Relaxed structures: Fm-3m Cu(110) on C2/c Bi2Se3O10(100)

13 cells of Cu(110) on 2 of Bi2Se3O10(100), with [1-1-6] along [011]; the film is strained by +2.9% and −1.1% in the plane and +0.0% along its normal. The learned potential PET-MAD placed the film on the substrate, for up to three pairs of terminations. DFT then relaxed up to 6 Å on each side of the interface, with the rest of the substrate held and the rest of the film rigid, and the same atoms of each slab alone.

The strained slab of Fm-3m Cu(110) alone (Cu130), relaxed in r2SCAN+rVV10:
130
Lattice="7.4169 8.0286 0 -7.4169 8.0286 0 0 0 25.6" pbc="T T F"
Cu 2.216 2.646 7.247
Cu -0.066 3.881 7.247
Cu -2.348 5.116 7.247
Cu 3.928 5.734 7.247
Cu -4.63 6.352 7.247
Cu 1.645 6.969 7.247
Cu -6.912 7.587 7.247
Cu -0.637 8.204 7.247
Cu 5.639 8.822 7.247
Cu -2.919 9.439 7.247
Cu 3.357 10.057 7.247
Cu 1.075 11.292 7.247
Cu -1.207 12.527 7.247
Cu 0.219 1.72 8.371
Cu -2.063 2.955 8.371
Cu 1.931 4.808 8.371
Cu -0.351 6.043 8.371
Cu 5.925 6.66 8.371
Cu -2.633 7.278 8.371
Cu 3.643 7.896 8.371
Cu -4.915 8.513 8.371
Cu 1.36 9.131 8.371
Cu -0.922 10.366 8.371
Cu -3.204 11.601 8.371
Cu 3.072 12.219 8.371
Cu 0.79 13.454 8.371
Cu 2.217 2.647 9.68
Cu -0.066 3.882 9.68
Cu -2.348 5.117 9.68
Cu 3.928 5.734 9.68
Cu -4.63 6.352 9.68
Cu 1.646 6.97 9.68
Cu -6.912 7.587 9.68
Cu -0.636 8.205 9.68
Cu 5.64 8.822 9.68
Cu -2.918 9.44 9.68
Cu 3.358 10.057 9.68
Cu 1.076 11.293 9.68
Cu -1.207 12.528 9.68
Cu 0.22 1.72 10.917
Cu -2.062 2.955 10.917
Cu 1.931 4.808 10.917
Cu -0.351 6.043 10.917
Cu 5.925 6.661 10.917
Cu -2.633 7.278 10.917
Cu 3.643 7.896 10.917
Cu -4.915 8.514 10.917
Cu 1.361 9.131 10.917
Cu -0.921 10.366 10.917
Cu -3.204 11.602 10.917
Cu 3.072 12.219 10.917
Cu 0.79 13.454 10.917
Cu 2.216 2.647 12.167
Cu -0.066 3.882 12.167
Cu -2.348 5.117 12.167
Cu 3.928 5.735 12.167
Cu -4.63 6.352 12.167
Cu 1.646 6.97 12.167
Cu -6.912 7.587 12.167
Cu -0.636 8.205 12.167
Cu 5.639 8.823 12.167
Cu -2.918 9.44 12.167
Cu 3.357 10.058 12.167
Cu 1.075 11.293 12.167
Cu -1.207 12.528 12.167
Cu 0.219 1.721 13.423
Cu -2.063 2.956 13.423
Cu 1.931 4.809 13.423
Cu -0.351 6.044 13.423
Cu 5.925 6.662 13.423
Cu -2.633 7.279 13.423
Cu 3.642 7.897 13.423
Cu -4.915 8.514 13.423
Cu 1.36 9.132 13.423
Cu -0.922 10.367 13.423
Cu -3.204 11.602 13.423
Cu 3.072 12.22 13.423
Cu 0.79 13.455 13.423
Cu 2.216 2.647 14.658
Cu -0.066 3.882 14.658
Cu -2.348 5.117 14.658
Cu 3.928 5.735 14.658
Cu -4.63 6.352 14.658
Cu 1.646 6.97 14.658
Cu -6.912 7.587 14.658
Cu -0.636 8.205 14.658
Cu 5.639 8.823 14.658
Cu -2.919 9.44 14.658
Cu 3.357 10.058 14.658
Cu 1.075 11.293 14.658
Cu -1.207 12.528 14.658
Cu 0.221 1.72 15.893
Cu -2.061 2.955 15.893
Cu 1.933 4.808 15.893
Cu -0.35 6.043 15.893
Cu 5.926 6.66 15.893
Cu -2.632 7.278 15.893
Cu 3.644 7.896 15.893
Cu -4.914 8.513 15.893
Cu 1.362 9.131 15.893
Cu -0.92 10.366 15.893
Cu -3.202 11.601 15.893
Cu 3.074 12.219 15.893
Cu 0.791 13.454 15.893
Cu 2.216 2.644 17.187
Cu -0.066 3.879 17.187
Cu -2.348 5.115 17.187
Cu 3.928 5.732 17.187
Cu -4.63 6.35 17.187
Cu 1.646 6.967 17.187
Cu -6.912 7.585 17.187
Cu -0.637 8.202 17.187
Cu 5.639 8.82 17.187
Cu -2.919 9.438 17.187
Cu 3.357 10.055 17.187
Cu 1.075 11.29 17.187
Cu -1.207 12.526 17.187
Cu 0.218 1.717 18.319
Cu -2.064 2.952 18.319
Cu 1.929 4.805 18.319
Cu -0.353 6.04 18.319
Cu 5.923 6.658 18.319
Cu -2.635 7.275 18.319
Cu 3.641 7.893 18.319
Cu -4.917 8.511 18.319
Cu 1.359 9.128 18.319
Cu -0.923 10.363 18.319
Cu -3.205 11.598 18.319
Cu 3.071 12.216 18.319
Cu 0.788 13.451 18.319
